Relaxed structures from a DFT study of CH3CH adsorbed on Al/Co-terminated CoAl(110)

They can include metastable forms and reference structures, such as a clean host or a free molecule. Learned potentials proposed many of the starting structures, and made any amorphous part.

A slab (Al32C2Co32H4), relaxed in rev-vdW-DF2 with the first 32 atoms held:
70
Lattice="9.8332 0 0 -3.2777 9.2708 0 0 0 22.5" pbc="T T F"
Al 0 0 6
Co 2.458 0 6
Al 4.917 0 6
Co 7.375 0 6
Co -0.819 2.318 6
Al 1.639 2.318 6
Co 4.097 2.318 6
Al 6.555 2.318 6
Al -1.639 4.635 6
Co 0.819 4.635 6
Al 3.278 4.635 6
Co 5.736 4.635 6
Co -2.458 6.953 6
Al 0 6.953 6
Co 2.458 6.953 6
Al 4.917 6.953 6
Co 0.819 1.159 8.007
Al 3.278 1.159 8.007
Co 5.736 1.159 8.007
Al 8.194 1.159 8.007
Al 0 3.477 8.007
Co 2.458 3.477 8.007
Al 4.917 3.477 8.007
Co 7.375 3.477 8.007
Co -0.819 5.794 8.007
Al 1.639 5.794 8.007
Co 4.097 5.794 8.007
Al 6.555 5.794 8.007
Al -1.639 8.112 8.007
Co 0.819 8.112 8.007
Al 3.278 8.112 8.007
Co 5.736 8.112 8.007
Al 0.002 0.004 9.986
Co 2.449 0.006 10.004
Al 4.918 -0.001 10.002
Co -0.81 2.312 10.004
Al 1.64 2.319 10.033
Co 4.089 2.316 10
Al 6.546 2.325 10.02
Al -1.64 4.636 10.002
Co 0.821 4.627 10
Al 3.274 4.63 10.016
Co 5.729 4.642 9.997
Al 0.01 6.946 10.02
Co 2.467 6.949 9.997
Al 4.913 6.948 10.033
Co 7.359 6.971 10.021
Co 4.119 9.262 10.02
Co 5.708 1.134 11.934
Co 7.383 3.516 11.933
Co -0.833 5.759 11.934
Co 4.082 5.772 11.947
Co 0.854 8.132 11.934
Co 0.728 1.029 12.025
Co 2.461 3.479 11.958
Co 5.788 8.184 12.047
Al 3.252 1.155 12.14
Al 8.106 1.242 12.111
Al 0.005 3.45 12.141
Al 4.929 3.458 12.136
Al 1.617 5.799 12.136
Al 6.552 5.8 12.12
Al -1.53 8.055 12.113
Al 3.285 8.111 12.12
C 0.026 0.022 13.402
H 5.825 8.252 13.593
C 0.231 0.301 14.873
H 0.877 1.171 15.034
H 9.091 0.485 15.366
H -2.598 8.694 15.374

A slab (Al32C2Co32H4), relaxed in rev-vdW-DF2 with the first 32 atoms held:
70
Lattice="9.8332 0 0 -3.2777 9.2708 0 0 0 22.5" pbc="T T F"
Al 0 0 6
Co 2.458 0 6
Al 4.917 0 6
Co 7.375 0 6
Co -0.819 2.318 6
Al 1.639 2.318 6
Co 4.097 2.318 6
Al 6.555 2.318 6
Al -1.639 4.635 6
Co 0.819 4.635 6
Al 3.278 4.635 6
Co 5.736 4.635 6
Co -2.458 6.953 6
Al 0 6.953 6
Co 2.458 6.953 6
Al 4.917 6.953 6
Co 0.819 1.159 8.007
Al 3.278 1.159 8.007
Co 5.736 1.159 8.007
Al 8.194 1.159 8.007
Al 0 3.477 8.007
Co 2.458 3.477 8.007
Al 4.917 3.477 8.007
Co 7.375 3.477 8.007
Co -0.819 5.794 8.007
Al 1.639 5.794 8.007
Co 4.097 5.794 8.007
Al 6.555 5.794 8.007
Al -1.639 8.112 8.007
Co 0.819 8.112 8.007
Al 3.278 8.112 8.007
Co 5.736 8.112 8.007
Al 0.001 0.001 10.033
Al 4.907 0.007 10.02
Al 1.635 2.313 10.016
Co 4.09 2.325 9.997
Al 6.554 2.319 10.002
Co 9.015 2.31 10
Al -1.629 4.629 10.02
Co 0.828 4.632 9.997
Al 3.274 4.63 10.033
Co 5.721 4.653 10.021
Co 2.48 6.944 10.021
Al 0.001 6.952 10.002
Al 4.919 6.957 9.987
Co 7.366 6.96 10.004
Co -0.827 9.27 10
Co 4.106 9.265 10.004
Co 5.744 1.198 11.933
Co 7.361 3.442 11.934
Co 2.443 3.455 11.947
Co -0.785 5.814 11.933
Co 0.791 8.087 11.934
Co 0.822 1.162 11.958
Co 4.149 5.867 12.048
Co 5.644 7.983 12.025
Al 3.29 1.14 12.136
Al 8.199 1.133 12.14
Al -0.022 3.482 12.136
Al 4.913 3.483 12.12
Al 6.664 5.738 12.112
Al 1.646 5.793 12.12
Al -1.665 8.108 12.14
Al 3.189 8.195 12.112
C 4.938 6.979 13.403
H 4.191 5.933 13.594
C 5.141 7.262 14.873
H 5.772 8.144 15.033
H 5.608 6.393 15.371
H 4.167 7.427 15.37

A slab (Al32C2Co32H4), relaxed in rev-vdW-DF2 with the first 32 atoms held:
70
Lattice="9.8332 0 0 -3.2777 9.2708 0 0 0 22.5" pbc="T T F"
Al 0 0 6
Co 2.458 0 6
Al 4.917 0 6
Co 7.375 0 6
Co -0.819 2.318 6
Al 1.639 2.318 6
Co 4.097 2.318 6
Al 6.555 2.318 6
Al -1.639 4.635 6
Co 0.819 4.635 6
Al 3.278 4.635 6
Co 5.736 4.635 6
Co -2.458 6.953 6
Al 0 6.953 6
Co 2.458 6.953 6
Al 4.917 6.953 6
Co 0.819 1.159 8.007
Al 3.278 1.159 8.007
Co 5.736 1.159 8.007
Al 8.194 1.159 8.007
Al 0 3.477 8.007
Co 2.458 3.477 8.007
Al 4.917 3.477 8.007
Co 7.375 3.477 8.007
Co -0.819 5.794 8.007
Al 1.639 5.794 8.007
Co 4.097 5.794 8.007
Al 6.555 5.794 8.007
Al -1.639 8.112 8.007
Co 0.819 8.112 8.007
Al 3.278 8.112 8.007
Co 5.736 8.112 8.007
Al 0.003 0.001 10
Al 4.911 0.005 10.029
Co 7.353 0.013 10.026
Al 1.624 2.325 10.011
Co 4.11 2.309 10.009
Co 9.002 2.318 9.996
Al -1.637 4.635 10.02
Co 0.816 4.644 9.998
Al 3.274 4.64 9.995
Co 5.745 4.624 9.988
Al 4.934 6.942 10.011
Co -2.447 6.952 9.999
Al 0.001 6.954 10.034
Co 2.454 6.965 10.005
Co -0.814 9.258 9.989
Al 6.551 2.309 10.053
Co 0.791 1.146 11.931
Co 2.466 3.508 11.926
Co 4.09 5.761 11.92
Co 5.789 8.126 11.925
Al 3.174 1.206 12.034
Co 7.387 3.485 11.956
Co -0.822 5.787 11.956
Al 8.22 1.158 12.121
Al 0.017 3.471 12.138
Al 4.909 3.498 12.064
Al 1.637 5.816 12.128
Al 6.546 5.802 12.136
Al 3.394 8.032 12.058
Co 0.844 8.213 12.051
Co 5.726 1.068 12.177
Al -1.611 8.12 12.156
C 1.967 8.807 13.48
H 5.56 1.78 13.693
H 2.663 8.092 13.995
C 5.209 0.782 14.297
H 4.21 1.087 14.646
H 5.932 0.799 15.127

A slab (Al32C2Co32H4), relaxed in rev-vdW-DF2 with the first 32 atoms held:
70
Lattice="9.8332 0 0 -3.2777 9.2708 0 0 0 22.5" pbc="T T F"
Al 0 0 6
Co 2.458 0 6
Al 4.917 0 6
Co 7.375 0 6
Co -0.819 2.318 6
Al 1.639 2.318 6
Co 4.097 2.318 6
Al 6.555 2.318 6
Al -1.639 4.635 6
Co 0.819 4.635 6
Al 3.278 4.635 6
Co 5.736 4.635 6
Co -2.458 6.953 6
Al 0 6.953 6
Co 2.458 6.953 6
Al 4.917 6.953 6
Co 0.819 1.159 8.007
Al 3.278 1.159 8.007
Co 5.736 1.159 8.007
Al 8.194 1.159 8.007
Al 0 3.477 8.007
Co 2.458 3.477 8.007
Al 4.917 3.477 8.007
Co 7.375 3.477 8.007
Co -0.819 5.794 8.007
Al 1.639 5.794 8.007
Co 4.097 5.794 8.007
Al 6.555 5.794 8.007
Al -1.639 8.112 8.007
Co 0.819 8.112 8.007
Al 3.278 8.112 8.007
Co 5.736 8.112 8.007
Al 4.915 -0.001 10.003
Al 9.826 0.005 10.02
Co -0.814 2.321 9.998
Al 1.633 2.307 10.037
Co 4.085 2.316 10.003
Al 6.542 2.327 10.018
Al -1.639 4.638 10.003
Co 0.825 4.624 9.999
Al 3.279 4.635 10.024
Co 5.734 4.647 10.003
Al 0.016 6.942 10.011
Co -2.454 6.96 10
Co 2.471 6.951 9.999
Al 4.925 6.962 10.037
Co -0.824 9.265 10
Co 4.096 9.265 9.997
Co 5.685 1.148 11.935
Co 7.368 3.529 11.935
Co -0.83 5.768 11.925
Co 0.841 8.13 11.925
Co 0.728 1.086 12.041
Co 2.446 3.471 11.954
Co 4.098 5.808 11.953
Co 5.774 8.223 12.041
Al 8.098 1.227 12.061
Al 4.915 3.478 12.13
Al 1.628 5.802 12.129
Al -1.573 8.066 12.082
Al 3.228 1.151 12.153
Al -0.003 3.458 12.154
Al 6.546 5.844 12.153
Al 3.294 8.121 12.155
C -2.905 9.007 13.475
H -2.044 8.395 13.909
H 8.671 0.839 14.608
C 9.551 0.2 14.774
H 0.436 0.776 15.385
H 5.945 8.603 15.373
